Relaxed structures: AuIn2

Biaxial strain was applied to AuIn2 in the (001) plane. Positive strain is tensile. The atoms and the rest of the lattice relaxed, so that the only stress is the imposed one.

AuIn2 (Pnma), -1% biaxial strain in the (001) plane, relaxed in r2SCAN (VASP):
{"group": "Pnma", "cell": {"a": 7.446, "b": 4.132, "c": 8.689}, "sites": [["Au", "4c", 0.2463, 0.25, 0.8638], ["In", "4c", 0.0408, 0.25, 0.1609], ["In", "4c", 0.1359, 0.25, 0.5617]]}

AuIn2 (Pnma), -1% biaxial strain in the (001) plane, relaxed in PBEsol (Quantum ESPRESSO):
{"group": "Pnma", "cell": {"a": 7.328, "b": 4.085, "c": 8.656}, "sites": [["Au", "4c", 0.2494, 0.75, 0.3614], ["In", "4c", 0.0391, 0.25, 0.1608], ["In", "4c", 0.1384, 0.25, 0.5609]]}

AuIn2 (Pnma), -2% biaxial strain in the (001) plane, relaxed in r2SCAN (VASP):
{"group": "Pnma", "cell": {"a": 7.371, "b": 4.09, "c": 8.882}, "sites": [["Au", "4c", 0.2335, 0.75, 0.3473], ["In", "4c", 0.0347, 0.25, 0.1561], ["In", "4c", 0.1454, 0.25, 0.5538]]}

AuIn2 (Pnma), -2% biaxial strain in the (001) plane, relaxed in PBEsol (Quantum ESPRESSO):
{"group": "Pnma", "cell": {"a": 7.254, "b": 4.043, "c": 8.81}, "sites": [["Au", "4c", 0.2386, 0.75, 0.3512], ["In", "4c", 0.0357, 0.25, 0.1581], ["In", "4c", 0.1442, 0.25, 0.5561]]}

AuIn2 (Pnma), -3% biaxial strain in the (001) plane, relaxed in r2SCAN (VASP):
{"group": "Pnma", "cell": {"a": 7.296, "b": 4.049, "c": 9.032}, "sites": [["Au", "4c", 0.2229, 0.75, 0.3403], ["In", "4c", 0.0277, 0.25, 0.1565], ["In", "4c", 0.1523, 0.25, 0.5504]]}

AuIn2 (Pnma), -3% biaxial strain in the (001) plane, relaxed in PBEsol (Quantum ESPRESSO):
{"group": "Pnma", "cell": {"a": 7.18, "b": 4.002, "c": 8.937}, "sites": [["Au", "4c", 0.2338, 0.75, 0.3468], ["In", "4c", 0.033, 0.25, 0.1583], ["In", "4c", 0.1484, 0.25, 0.5543]]}

AuIn2 (Pnma), -3% biaxial strain in the (001) plane, other dimensions held, relaxed in r2SCAN (VASP):
{"group": "Pnma", "cell": {"a": 7.296, "b": 4.049, "c": 8.616}, "sites": [["Au", "4c", 0.2463, 0.25, 0.8616], ["In", "4c", 0.0434, 0.25, 0.1601], ["In", "4c", 0.1357, 0.25, 0.561]]}

AuIn2 (Pnma), -3% biaxial strain in the (001) plane, other dimensions held, relaxed in PBEsol (Quantum ESPRESSO):
{"group": "Pnma", "cell": {"a": 7.18, "b": 4.002, "c": 8.584}, "sites": [["Au", "4c", 0.2496, 0.25, 0.8591], ["In", "4c", 0.042, 0.25, 0.1597], ["In", "4c", 0.1381, 0.25, 0.5599]]}
